Relaxed structures: P-3m1 Pd3P2S8(0001) on R-3m Ba2NF(0001)

2 cells of Pd3P2S8(0001) on 6 of Ba2NF(0001), with [11-20] along [1-100]; the film is strained by +0.4% and +0.4% in the plane and −0.1% along its normal. The learned potential PET-MAD placed the film on the substrate, for up to three pairs of terminations. DFT then relaxed up to 6 Å on each side of the interface, with the rest of the substrate held and the rest of the film rigid, and the same atoms of each slab alone.

The interface (48 Ba, 24 F, 24 N, 12 P, 18 Pd and 48 S atoms), relaxed in r2SCAN+rVV10:
174
Lattice="-5.9652 -3.444 0 5.9652 -10.332 0 0 0 64" pbc="T T F"
F 3.957 -11.487 7.111
F 1.969 -8.043 7.111
F -0.02 -4.599 7.111
Ba 3.915 -9.222 8.373
Ba 1.927 -5.778 8.373
Ba -0.062 -2.334 8.373
Ba 0.038 -9.168 8.466
Ba -1.95 -5.724 8.466
Ba -3.938 -2.28 8.466
N 1.975 -10.335 9.857
N -0.014 -6.891 9.857
N -2.002 -3.446 9.857
N 5.955 -10.326 10.089
N 3.967 -6.882 10.089
N 1.979 -3.438 10.089
Ba 4.005 -11.459 11.431
Ba 2.016 -8.015 11.431
Ba 0.028 -4.571 11.431
Ba -0.024 -11.489 11.472
Ba -2.013 -8.046 11.472
Ba -4.001 -4.602 11.472
F 0 -9.184 13.333
F 3.977 -9.184 13.333
F -1.988 -5.74 13.333
F 1.988 -5.74 13.333
F -3.977 -2.296 13.333
F 0 -2.296 13.333
Ba 1.988 -10.332 15.116
Ba 0 -6.888 15.116
Ba 3.977 -6.888 15.116
Ba -1.988 -3.444 15.116
Ba 1.988 -3.444 15.116
Ba 0 0 15.116
N 0 -11.48 16.618
N -1.988 -8.036 16.618
N 1.988 -8.036 16.618
N -3.977 -4.592 16.618
N 0 -4.592 16.618
N -1.988 -1.148 16.618
Ba 0 -9.184 18.12
Ba 3.977 -9.184 18.12
Ba -1.988 -5.74 18.12
Ba 1.988 -5.74 18.12
Ba -3.977 -2.296 18.12
Ba 0 -2.296 18.12
F 1.988 -10.332 19.903
F 0 -6.888 19.903
F 3.977 -6.888 19.903
F -1.988 -3.444 19.903
F 1.988 -3.444 19.903
F 0 0 19.903
Ba 0 -11.48 21.685
Ba -1.988 -8.036 21.685
Ba 1.988 -8.036 21.685
Ba -3.977 -4.592 21.685
Ba 0 -4.592 21.685
Ba -1.988 -1.148 21.685
N 0 -9.184 23.188
N 3.977 -9.184 23.188
N -1.988 -5.74 23.188
N 1.988 -5.74 23.188
N -3.977 -2.296 23.188
N 0 -2.296 23.188
Ba 1.988 -10.332 24.69
Ba 0 -6.888 24.69
Ba 3.977 -6.888 24.69
Ba -1.988 -3.444 24.69
Ba 1.988 -3.444 24.69
Ba 0 0 24.69
F 0 -11.48 26.472
F -1.988 -8.036 26.472
F 1.988 -8.036 26.472
F -3.977 -4.592 26.472
F 0 -4.592 26.472
F -1.988 -1.148 26.472
Ba 0.037 -9.188 28.24
Ba -1.976 -5.702 28.244
Ba 1.985 -5.74 28.26
Ba 3.974 -9.207 28.369
Ba -3.956 -2.286 28.368
Ba -0.021 -2.285 28.371
N 0.006 -6.883 29.562
N 1.967 -10.328 29.677
N -1.996 -3.462 29.684
N 3.973 -6.886 29.807
N 1.987 -3.441 29.811
N -5.946 -3.435 29.98
Ba -1.996 -8.037 31.184
Ba -0.068 -11.443 31.318
Ba -3.986 -4.668 31.331
Ba 1.99 -7.966 31.365
Ba 0.057 -4.626 31.364
Ba -1.916 -1.106 31.503
F 3.869 -9.123 32.536
F 2.148 -5.643 32.491
F -0.01 -2.424 32.545
S 0.769 -13.305 33.842
S -0.265 -7.042 33.809
P 0.448 -13.464 35.747
P 0.076 -6.796 35.714
S 4.49 -10.063 36.616
S 1.075 -5.144 36.571
S 1.127 -8.314 36.687
S -4.72 -4.802 36.715
S 1.269 -11.892 36.835
S -1.692 -6.707 36.807
Pd 2.213 -6.686 38.029
Pd -0.704 -1.488 38.05
Pd -0.709 -11.81 38.091
Pd -0.772 -8.436 38.117
Pd -0.766 -4.963 38.073
Pd -3.66 -3.221 38.134
S -2.691 -8.562 39.442
S 3.315 -8.25 39.402
S 0.101 -3.234 39.404
S 0.11 -10.125 39.484
S -2.626 -4.834 39.483
S -2.595 -1.617 39.457
P -1.726 -10.12 40.511
P -1.726 -3.232 40.511
S 0.253 -13.555 41.044
S 0.253 -6.667 41.044
S -1.728 -10.117 42.418
S -1.728 -3.229 42.418
P 0.253 -13.558 42.95
P 0.253 -6.67 42.95
S 1.177 -11.973 44.002
S 4.384 -10.117 44.004
S 1.177 -8.256 43.997
S -1.581 -6.673 44.004
S 1.177 -5.085 44.002
S -4.788 -4.812 43.997
Pd -0.735 -11.835 45.358
Pd -0.732 -8.393 45.358
Pd 2.245 -6.673 45.355
Pd -0.735 -4.947 45.358
Pd -3.72 -3.229 45.355
Pd -0.732 -1.505 45.358
S 0.114 -10.11 46.717
S -2.648 -8.535 46.711
S 3.309 -8.261 46.714
S -2.656 -4.817 46.714
S 0.114 -3.222 46.717
S -2.648 -1.647 46.711
P -1.726 -10.12 47.764
P -1.726 -3.232 47.764
S 0.253 -13.555 48.296
S 0.253 -6.667 48.296
S -1.728 -10.117 49.67
S -1.728 -3.229 49.67
P 0.253 -13.558 50.202
P 0.253 -6.67 50.202
S 1.17 -11.971 51.261
S 4.387 -10.108 51.262
S 1.171 -8.259 51.261
S -1.578 -6.664 51.262
S 1.17 -5.083 51.261
S -4.794 -4.815 51.261
Pd -0.737 -11.832 52.61
Pd -0.74 -8.385 52.609
Pd 2.239 -6.67 52.607
Pd -0.737 -4.944 52.61
Pd -3.726 -3.226 52.607
Pd -0.741 -1.497 52.609
S 0.091 -10.106 53.965
S -2.655 -8.521 53.956
S 3.316 -8.255 53.959
S -2.649 -4.811 53.959
S 0.091 -3.218 53.965
S -2.655 -1.633 53.956
P -1.743 -10.106 55.029
P -1.743 -3.218 55.029
S -1.75 -10.112 56.926
S -1.75 -3.225 56.926

The strained slab of P-3m1 Pd3P2S8(0001) alone (12 P, 18 Pd and 48 S atoms), relaxed in r2SCAN+rVV10:
78
Lattice="-5.9652 -3.444 0 5.9652 -10.332 0 0 0 38.4" pbc="T T F"
S 0.257 -13.557 7.618
S 0.257 -6.669 7.618
P 0.258 -13.557 9.509
P 0.258 -6.668 9.509
S 1.173 -11.973 10.588
S 4.394 -10.113 10.589
S 1.174 -8.251 10.59
S -1.571 -6.668 10.589
S 1.173 -5.085 10.588
S -4.792 -4.807 10.589
Pd -0.733 -11.839 11.945
Pd -0.732 -8.386 11.945
Pd 2.243 -6.668 11.946
Pd -0.733 -4.951 11.945
Pd -3.722 -3.225 11.945
Pd -0.732 -1.498 11.945
S 0.107 -10.113 13.297
S -2.645 -8.524 13.296
S 3.317 -8.26 13.297
S -2.648 -4.816 13.297
S 0.107 -3.225 13.297
S -2.645 -1.637 13.296
P -1.728 -10.114 14.353
P -1.728 -3.226 14.353
S 0.251 -13.549 14.885
S 0.251 -6.661 14.885
S -1.73 -10.112 16.259
S -1.73 -3.224 16.259
P 0.252 -13.552 16.791
P 0.252 -6.664 16.791
S 1.175 -11.967 17.843
S 4.382 -10.111 17.846
S 1.175 -8.251 17.838
S -1.583 -6.667 17.846
S 1.175 -5.08 17.843
S -4.79 -4.807 17.838
Pd -0.737 -11.83 19.2
Pd -0.734 -8.387 19.199
Pd 2.244 -6.668 19.196
Pd -0.737 -4.942 19.2
Pd -3.722 -3.224 19.196
Pd -0.734 -1.5 19.199
S 0.112 -10.105 20.558
S -2.65 -8.529 20.552
S 3.307 -8.255 20.555
S -2.658 -4.811 20.555
S 0.112 -3.217 20.558
S -2.65 -1.641 20.552
P -1.728 -10.114 21.605
P -1.728 -3.226 21.605
S 0.251 -13.549 22.137
S 0.251 -6.661 22.137
S -1.73 -10.112 23.511
S -1.73 -3.224 23.511
P 0.252 -13.552 24.043
P 0.252 -6.664 24.043
S 1.168 -11.965 25.102
S 4.385 -10.103 25.103
S 1.17 -8.253 25.102
S -1.58 -6.659 25.103
S 1.168 -5.077 25.102
S -4.796 -4.809 25.102
Pd 2.238 -6.665 26.448
Pd -3.728 -3.221 26.448
Pd -0.739 -11.826 26.451
Pd -0.742 -8.38 26.45
Pd -0.739 -4.938 26.451
Pd -0.742 -1.492 26.45
S 0.089 -10.101 27.806
S -2.657 -8.516 27.797
S 3.314 -8.25 27.8
S -2.651 -4.806 27.8
S 0.089 -3.213 27.806
S -2.657 -1.628 27.797
P -1.745 -10.101 28.87
P -1.745 -3.213 28.87
S -1.752 -10.107 30.768
S -1.752 -3.219 30.768
